Relaxed structures: Pm-3m YPd3(100) on Fm-3m TiN(100)

1 cell of YPd3(100) on 2 of TiN(100), with [001] along [001]; the film is strained by +3.7% and +3.7% in the plane and −3.9% along its normal. The learned potential PET-MAD placed the film on the substrate, for up to three pairs of terminations. DFT then relaxed up to 6 Å on each side of the interface, with the rest of the substrate held and the rest of the film rigid, and the same atoms of each slab alone.

The interface (12 N, 9 Pd, 12 Ti and 3 Y atoms), relaxed in r2SCAN+rVV10:
36
Lattice="2.9929 2.9929 0 -2.9929 2.9929 0 0 0 35.84" pbc="T T F"
N -2.991 2.993 6.635
N 0.001 2.993 6.635
Ti -1.496 4.487 6.817
Ti 1.497 4.487 6.817
Ti -0.002 2.991 8.818
Ti 2.991 2.991 8.818
N -1.497 4.488 8.798
N 1.496 4.488 8.798
Ti 1.494 1.496 10.898
N 0 2.992 10.928
Ti 1.494 4.489 10.898
N 0 5.984 10.928
N 1.495 1.495 13.004
Ti -0.001 2.991 13.046
N 1.495 4.488 13.004
Ti 2.991 2.991 13.059
Ti -1.498 4.487 15.128
Ti 1.494 4.487 15.129
N -0.002 2.99 15.22
N -0.002 5.983 15.208
N -1.498 4.486 17.199
N 1.495 4.486 17.199
Ti -0.001 2.989 17.341
Ti -0.001 5.982 17.254
Pd -1.498 4.482 19.348
Pd 1.495 4.482 19.348
Pd -0.001 2.984 21.339
Y -0.001 5.977 21.327
Pd -1.497 4.48 23.274
Pd 1.496 4.48 23.274
Pd 0 2.984 25.222
Y -0.002 5.976 25.207
Pd -1.496 4.48 27.206
Pd 1.496 4.481 27.205
Pd 0 2.984 28.952
Y 0.002 5.98 29.19

The strained slab of Pm-3m YPd3(100) alone (9 Pd and 3 Y atoms), relaxed in r2SCAN+rVV10:
12
Lattice="2.9929 2.9929 0 -2.9929 2.9929 0 0 0 23.04" pbc="T T F"
Pd -1.501 4.467 6.656
Pd 1.495 4.469 6.655
Pd -0.003 2.971 8.542
Y -0.004 5.962 8.49
Pd -1.5 4.467 10.487
Pd 1.494 4.468 10.487
Pd -0.002 2.97 12.417
Y -0.003 5.961 12.402
Pd -1.498 4.465 14.401
Pd 1.495 4.467 14.4
Pd -0.002 2.97 16.147
Y 0 5.966 16.385

The interface (12 N, 9 Pd, 12 Ti and 3 Y atoms), relaxed in r2SCAN+rVV10:
36
Lattice="2.9929 2.9929 0 -2.9929 2.9929 0 0 0 35.84" pbc="T T F"
N -2.991 2.993 6.613
N 0.001 2.993 6.613
Ti -1.496 4.487 6.795
Ti 1.497 4.487 6.795
Ti -0.002 2.991 8.796
Ti 2.991 2.991 8.796
N -1.497 4.488 8.776
N 1.496 4.488 8.776
Ti 1.494 1.496 10.877
N 0 2.992 10.906
Ti 1.494 4.489 10.877
N 0 5.984 10.906
N 1.495 1.495 12.984
Ti -0.001 2.992 13.026
Ti 2.991 2.992 13.026
N 1.495 4.489 12.984
Ti 1.495 1.496 15.112
N -0.002 2.992 15.143
N 2.992 2.993 15.143
Ti 1.494 4.488 15.073
Ti -0.001 2.992 17.149
Ti 2.991 2.992 17.15
N 1.495 1.496 17.289
N 1.495 4.489 17.253
Pd 1.495 4.488 19.388
Y 1.495 1.495 19.691
Pd -0.001 2.992 21.497
Pd 2.992 2.991 21.497
Y 1.496 1.495 23.492
Pd 1.496 4.488 23.483
Pd -0.001 2.991 25.405
Pd -0.001 5.984 25.405
Pd 1.496 4.488 27.349
Y -1.495 4.489 27.4
Pd 0 0 29.235
Pd 0.001 2.993 29.235

The strained slab of Pm-3m YPd3(100) alone (9 Pd and 3 Y atoms), relaxed in r2SCAN+rVV10:
12
Lattice="2.9929 2.9929 0 -2.9929 2.9929 0 0 0 23.04" pbc="T T F"
Y 1.495 1.496 6.738
Pd 1.493 4.487 6.911
Pd -0.003 2.991 8.657
Pd 2.99 2.991 8.657
Y 1.494 1.494 10.637
Pd 1.494 4.487 10.631
Pd -0.002 2.991 12.551
Pd 2.99 2.991 12.551
Y -1.497 4.488 14.546
Pd 1.494 4.488 14.495
Pd -0.001 2.993 16.381
Pd 2.991 2.993 16.381
